Relaxed structures from a DFT study of Hf on Si's site next to interstitial O in Si3N4 (P63/m)

They can include metastable forms, forms that only their symmetry keeps from distorting, and reference structures, such as a clean host or a free molecule. Many lattices were held, and may come from another functional. Learned potentials proposed many of the starting structures, and made any amorphous part.

A supercell with the defect (1 Hf, 48 N, 1 O and 35 Si atoms, charge -2), relaxed in r2SCAN:
85
Lattice="3.8027 -6.5865 -5.8122 3.8027 6.5865 -5.8122 7.6055 0 5.8122" pbc="T T T"
O 7.693 -0.239 -10.891
N 6.315 -1.988 -9.429
N 6.596 2.181 -9.442
N 10.12 -0.019 -9.161
Si 5.397 -1.541 -8.054
Si 7.378 2.696 -7.982
Si 10.077 -1.125 -7.892
N 6.225 -1.972 -6.568
Si 5.199 1.102 -6.56
Si 7.847 -2.606 -6.53
N 9.987 -0.185 -6.46
Si 9.795 1.524 -6.507
N 6.588 2.137 -6.547
N 5.283 -4.569 -5.087
Si 3.627 -3.971 -5.092
N 3.806 -2.235 -5.098
N 11.363 -2.217 -5.062
N 8.571 -2.065 -5.074
Si 5.391 -1.55 -5.101
Si 13.89 -1.046 -5.086
N 5.224 0.175 -5.091
N 12.766 0.268 -5.091
N 8.958 1.97 -5.065
Si 7.366 2.708 -5.078
N 4.802 3.959 -5.087
N 7.584 4.382 -5.086
Hf 5.843 5.697 -5.08
Si 10.1 -1.181 -5.044
N 7.662 -4.321 -3.619
Si 7.824 -2.615 -3.642
N 6.21 -1.98 -3.626
N 10.005 -0.187 -3.606
Si 5.204 1.11 -3.623
Si 12.77 1.187 -3.64
Si 9.799 1.519 -3.628
N 6.587 2.148 -3.617
N 11.387 2.215 -3.642
Si 4.026 3.76 -3.587
Si 6.073 -4.945 -3.549
N 3.778 2.068 -3.546
Si 2.424 -1.143 -2.262
Si 11.185 -3.891 -2.206
N 3.791 -2.181 -2.2
N 11.402 -2.185 -2.173
N 8.61 -2.147 -2.176
Si 5.384 -1.528 -2.165
Si 10.03 -1.153 -2.194
N 5.249 0.188 -2.166
N 12.836 0.188 -2.218
N 8.968 1.967 -2.178
Si 7.387 2.677 -2.164
N 4.882 4.398 -2.181
N 7.626 4.39 -2.159
N 5.183 -4.507 -2.133
Si 9.21 5.073 -2.134
N 2.494 -0.022 -1.014
Si 2.274 1.645 -0.811
N 11.381 2.066 -0.817
Si 11.62 3.754 -0.765
N 10.119 4.612 -0.751
Si 8.969 -5.394 -0.729
N 7.583 -4.373 -0.739
N 10.395 -4.395 -0.74
Si 7.788 -2.662 -0.735
N 6.217 -1.953 -0.708
N 9.977 -0.246 -0.737
Si 5.199 1.162 -0.719
Si 9.778 1.468 -0.735
N 6.612 2.139 -0.722
N 3.864 2.269 -0.724
N 8.609 -2.203 0.712
Si 5.332 -1.529 0.745
Si 10.017 -1.207 0.683
N 5.169 0.212 0.735
N 8.975 1.935 0.707
Si 7.415 2.742 0.725
N 9.943 -0.246 2.094
Si 7.799 -2.659 2.174
N 6.229 -1.937 2.193
Si 5.192 1.159 2.19
Si 9.778 1.477 2.153
N 6.608 2.136 2.177
N 8.663 -2.232 3.626
N 8.984 2.066 3.583
N 5.221 0.216 3.656

A supercell with the defect (1 Hf, 48 N, 1 O and 35 Si atoms, charge -2), relaxed in HSE06:
85
Lattice="3.8027 -6.5865 -5.8122 3.8027 6.5865 -5.8122 7.6055 0 5.8122" pbc="T T T"
O 7.701 -0.24 -10.886
N 6.319 -1.987 -9.428
N 6.595 2.182 -9.443
N 10.118 -0.019 -9.164
Si 5.398 -1.542 -8.054
Si 7.375 2.698 -7.983
Si 10.079 -1.123 -7.891
N 6.225 -1.974 -6.569
Si 5.197 1.102 -6.559
Si 7.849 -2.608 -6.53
N 9.985 -0.184 -6.461
Si 9.794 1.526 -6.507
N 6.585 2.139 -6.547
N 5.282 -4.568 -5.087
Si 3.626 -3.971 -5.093
N 3.805 -2.236 -5.1
N 11.359 -2.218 -5.062
N 8.571 -2.068 -5.073
Si 5.391 -1.552 -5.103
Si 13.9 -1.045 -5.085
N 5.224 0.174 -5.091
N 12.775 0.268 -5.09
N 8.958 1.974 -5.064
Si 7.364 2.71 -5.078
N 4.803 3.962 -5.086
N 7.584 4.382 -5.088
Hf 5.845 5.695 -5.081
Si 10.098 -1.181 -5.045
N 7.661 -4.322 -3.617
Si 7.825 -2.618 -3.642
N 6.21 -1.982 -3.627
N 10.002 -0.186 -3.608
Si 5.203 1.109 -3.623
Si 12.771 1.186 -3.639
Si 9.798 1.521 -3.627
N 6.585 2.149 -3.618
N 11.388 2.214 -3.642
Si 4.029 3.759 -3.585
Si 6.07 -4.943 -3.548
N 3.778 2.068 -3.546
Si 2.425 -1.14 -2.263
Si 11.183 -3.89 -2.207
N 3.791 -2.18 -2.202
N 11.402 -2.184 -2.173
N 8.612 -2.149 -2.175
Si 5.385 -1.53 -2.166
Si 10.031 -1.153 -2.196
N 5.248 0.187 -2.166
N 12.836 0.187 -2.216
N 8.967 1.968 -2.177
Si 7.385 2.678 -2.165
N 4.884 4.397 -2.18
N 7.626 4.391 -2.159
N 5.18 -4.507 -2.132
Si 9.211 5.072 -2.133
N 2.491 -0.021 -1.011
Si 2.272 1.648 -0.812
N 11.379 2.066 -0.817
Si 11.621 3.753 -0.765
N 10.123 4.615 -0.751
Si 8.969 -5.395 -0.729
N 7.583 -4.374 -0.739
N 10.395 -4.395 -0.742
Si 7.79 -2.663 -0.735
N 6.218 -1.955 -0.71
N 9.977 -0.246 -0.739
Si 5.198 1.16 -0.719
Si 9.776 1.469 -0.734
N 6.61 2.139 -0.723
N 3.864 2.268 -0.723
N 8.609 -2.202 0.713
Si 5.333 -1.531 0.744
Si 10.018 -1.206 0.682
N 5.172 0.21 0.735
N 8.973 1.933 0.708
Si 7.412 2.742 0.725
N 9.946 -0.244 2.093
Si 7.8 -2.66 2.175
N 6.229 -1.939 2.193
Si 5.19 1.158 2.19
Si 9.778 1.479 2.153
N 6.605 2.137 2.176
N 8.665 -2.231 3.626
N 8.984 2.068 3.583
N 5.22 0.215 3.656

A supercell with the defect (1 Hf, 48 N, 1 O and 35 Si atoms, charge -2), relaxed in PBEsol:
85
Lattice="3.8027 -6.5865 -5.8122 3.8027 6.5865 -5.8122 7.6055 0 5.8122" pbc="T T T"
O 7.643 -0.267 -10.892
N 6.312 -2.028 -9.422
N 6.58 2.169 -9.443
N 10.133 -0.003 -9.167
Si 5.405 -1.566 -8.045
Si 7.359 2.695 -7.984
Si 10.087 -1.111 -7.897
N 6.241 -1.99 -6.561
Si 5.191 1.084 -6.559
Si 7.876 -2.605 -6.528
N 9.993 -0.171 -6.461
Si 9.783 1.542 -6.506
N 6.575 2.13 -6.549
N 5.273 -4.585 -5.089
Si 3.612 -3.986 -5.092
N 3.81 -2.249 -5.096
N 11.436 -2.188 -5.059
N 8.617 -2.067 -5.073
Si 5.399 -1.571 -5.098
Si 13.823 -1.099 -5.086
N 5.221 0.157 -5.089
N 12.727 0.25 -5.091
N 8.938 1.995 -5.066
Si 7.332 2.732 -5.079
N 4.832 3.948 -5.088
N 7.547 4.411 -5.091
Hf 5.798 5.737 -5.082
Si 10.141 -1.162 -5.043
N 7.671 -4.318 -3.623
Si 7.853 -2.616 -3.644
N 6.227 -1.997 -3.627
N 10.014 -0.171 -3.606
Si 5.2 1.095 -3.622
Si 12.754 1.17 -3.638
Si 9.787 1.539 -3.63
N 6.573 2.148 -3.616
N 11.384 2.217 -3.642
Si 4.045 3.754 -3.587
N 10.031 4.635 -3.628
Si 6.073 -4.925 -3.548
N 3.78 2.061 -3.538
Si 2.434 -1.135 -2.259
Si 11.169 -3.89 -2.203
N 3.793 -2.184 -2.206
N 11.401 -2.186 -2.162
N 8.623 -2.139 -2.172
Si 5.394 -1.547 -2.164
Si 10.04 -1.138 -2.191
N 5.261 0.175 -2.163
N 12.835 0.166 -2.217
N 8.954 1.972 -2.177
Si 7.371 2.683 -2.165
N 4.896 4.405 -2.186
N 7.624 4.393 -2.164
N 5.174 -4.494 -2.135
Si 9.215 5.055 -2.143
N 2.511 -0.009 -1.012
Si 2.276 1.662 -0.814
N 11.383 2.061 -0.823
Si 11.636 3.75 -0.765
N 10.112 4.574 -0.76
Si 8.955 -5.41 -0.73
N 7.58 -4.373 -0.745
N 10.379 -4.405 -0.74
Si 7.799 -2.664 -0.734
N 6.218 -1.969 -0.703
N 9.986 -0.235 -0.733
Si 5.199 1.153 -0.717
Si 9.773 1.48 -0.734
N 6.601 2.158 -0.713
N 3.873 2.272 -0.72
N 8.622 -2.203 0.712
Si 5.318 -1.541 0.741
Si 10.031 -1.204 0.684
N 5.183 0.203 0.733
N 8.968 1.939 0.709
Si 7.417 2.761 0.726
N 9.949 -0.239 2.094
Si 7.809 -2.659 2.173
Si 5.19 1.149 2.186
Si 9.774 1.486 2.156
N 6.597 2.153 2.17
N 8.674 -2.228 3.626
N 8.974 2.074 3.585
N 5.226 0.203 3.652

A supercell with the defect (1 Hf, 48 N, 1 O and 35 Si atoms, charge -2), relaxed in RPBE:
85
Lattice="3.8027 -6.5865 -5.8122 3.8027 6.5865 -5.8122 7.6055 0 5.8122" pbc="T T T"
O 7.648 -0.246 -10.892
N 6.307 -2.027 -9.426
N 6.582 2.17 -9.443
N 10.138 -0.002 -9.163
Si 5.402 -1.563 -8.048
Si 7.361 2.695 -7.984
Si 10.084 -1.112 -7.895
N 6.239 -1.983 -6.564
Si 5.194 1.085 -6.56
Si 7.871 -2.601 -6.53
N 9.987 -0.173 -6.46
Si 9.784 1.538 -6.507
N 6.581 2.125 -6.548
N 5.278 -4.574 -5.088
Si 3.615 -3.982 -5.092
N 3.807 -2.244 -5.096
N 11.425 -2.192 -5.06
N 8.604 -2.057 -5.074
Si 5.398 -1.567 -5.099
Si 13.837 -1.088 -5.086
N 5.225 0.159 -5.09
N 12.722 0.247 -5.091
N 8.941 1.985 -5.065
Si 7.341 2.723 -5.079
N 4.828 3.943 -5.087
N 7.56 4.401 -5.09
Hf 5.811 5.727 -5.081
Si 10.134 -1.166 -5.043
N 7.673 -4.317 -3.623
Si 7.848 -2.612 -3.645
N 6.224 -1.992 -3.627
N 10.01 -0.174 -3.606
Si 5.202 1.095 -3.622
Si 12.756 1.172 -3.639
Si 9.788 1.534 -3.629
N 6.578 2.143 -3.616
N 11.384 2.217 -3.641
Si 4.039 3.753 -3.587
Si 6.076 -4.925 -3.548
N 3.778 2.058 -3.537
Si 2.431 -1.134 -2.26
Si 11.169 -3.891 -2.203
N 3.791 -2.183 -2.205
N 11.399 -2.186 -2.164
N 8.618 -2.137 -2.173
Si 5.393 -1.544 -2.164
Si 10.037 -1.14 -2.192
N 5.266 0.176 -2.163
N 12.84 0.168 -2.219
N 8.955 1.969 -2.177
Si 7.373 2.68 -2.165
N 4.89 4.41 -2.189
N 7.623 4.392 -2.164
N 5.174 -4.497 -2.135
Si 9.214 5.058 -2.141
N 2.515 -0.008 -1.015
Si 2.278 1.663 -0.814
N 11.382 2.059 -0.823
Si 11.63 3.748 -0.764
N 10.108 4.575 -0.755
Si 8.956 -5.408 -0.728
N 7.579 -4.374 -0.745
N 10.381 -4.404 -0.739
Si 7.798 -2.663 -0.734
N 6.221 -1.963 -0.704
N 9.978 -0.237 -0.734
Si 5.2 1.153 -0.717
Si 9.771 1.477 -0.734
N 6.605 2.151 -0.714
N 3.875 2.274 -0.72
N 8.618 -2.203 0.713
Si 5.325 -1.54 0.743
Si 10.025 -1.203 0.683
N 5.182 0.203 0.734
N 8.967 1.938 0.709
Si 7.416 2.758 0.726
N 9.937 -0.24 2.093
Si 7.808 -2.658 2.175
N 6.233 -1.944 2.187
Si 5.192 1.149 2.187
Si 9.771 1.484 2.156
N 6.602 2.144 2.171
N 8.67 -2.225 3.63
N 8.973 2.071 3.586
N 5.231 0.204 3.654
